Relaxed structures: In0.5Al0.0625Ga0.4375As/Al0.625Ga0.375As0.375Sb0.625 on InP(001)

Each layer is strained to the substrate's lattice, and an alloy is one quasirandom cell.

A superlattice of the two layers (Al16As32Ga18In14Sb16), relaxed in r2SCAN:
96
Lattice="8.3226 0 0 0 8.3226 0 0 0 35.6359" pbc="T T T"
In 0.028 0.036 0.724
In 0.046 4.116 0.681
Ga 4.11 4.172 0.768
In 4.146 8.313 0.862
As 6.155 4.15 2.113
As 2.164 4.233 2.25
As 6.288 0.019 2.304
As 2.047 8.235 2.386
Ga 2.094 6.195 3.746
In 6.233 6.187 3.749
In 2.108 2.113 3.797
In 6.206 2.144 3.785
As 0.109 6.127 5.175
As 4.058 6.236 5.238
As 8.318 2.194 5.301
As 4.159 2.079 5.394
Ga 0.04 4.198 6.672
Ga 4.131 4.199 6.657
In 0.032 8.287 6.673
Ga 4.125 8.279 6.668
As 6.242 4.273 7.956
As 2.093 4.168 8.064
As 6.13 8.215 8.067
As 2.191 0.002 8.173
Al 6.21 6.206 9.447
Ga 2.128 2.125 9.475
In 6.209 2.12 9.46
Ga 2.124 6.207 9.462
As 0 6.233 10.719
As 4.17 6.125 10.849
As 0.113 2.084 10.85
As 4.06 2.197 10.973
In 0.054 8.271 12.342
In 4.126 8.283 12.34
In 0.027 4.207 12.362
Ga 4.129 4.207 12.385
As 6.144 4.172 13.786
As 6.249 8.318 13.825
As 2.175 4.287 13.874
As 2.094 8.197 13.957
In 2.1 2.103 15.319
In 6.221 2.084 15.357
Ga 2.123 6.219 15.393
In 6.211 6.244 15.381
As 0.107 6.237 16.803
As 0.018 2.086 16.877
As 4.139 2.064 16.928
As 4.064 6.248 16.907
Ga 4.132 4.144 18.241
Ga 0.031 4.182 18.168
Al 0.101 8.307 18.182
Ga 4.066 0.008 18.297
As 2.034 0.023 19.703
Sb 6.274 4.153 19.732
Sb 6.277 8.315 19.721
Sb 2.049 4.145 19.789
Al 1.974 1.944 21.243
Al 2.053 6.384 21.165
Al 6.37 2.068 21.333
Al 6.256 6.237 21.298
Sb 4.141 2.04 22.738
As 0.043 2.026 22.781
Sb 0.039 6.265 22.842
Sb 4.113 6.285 22.782
Al 0.115 4.017 24.232
Al 0.005 0.115 24.341
Ga 4.047 4.144 24.258
Al 4.159 0.022 24.394
As 2.078 0.04 25.713
As 6.244 0.055 25.711
As 2.08 4.112 25.711
Sb 6.23 4.128 25.712
Al 2.071 6.241 27.006
Ga 2.148 2.074 27.135
Al 6.252 6.375 27.117
Ga 6.141 1.984 27.232
As 4.112 2.036 28.622
Sb 4.125 6.271 28.643
Sb 0.018 2.039 28.653
Sb 0.038 6.296 28.651
Ga 4.155 4.036 30.042
Ga 8.317 4.165 30.119
Ga 4.05 0.111 30.161
Al 0.124 0.009 30.3
Sb 2.092 4.126 31.637
Sb 6.222 4.098 31.645
As 2.121 0.06 31.714
Sb 6.2 0.057 31.687
Al 2.141 6.337 33.068
Al 2.006 2.012 33.221
Al 6.169 6.225 33.156
Al 6.331 2.09 33.348
Sb 0.019 6.257 34.585
As 0.049 2.057 34.695
Sb 4.123 2.138 34.792
Sb 4.127 6.188 34.766
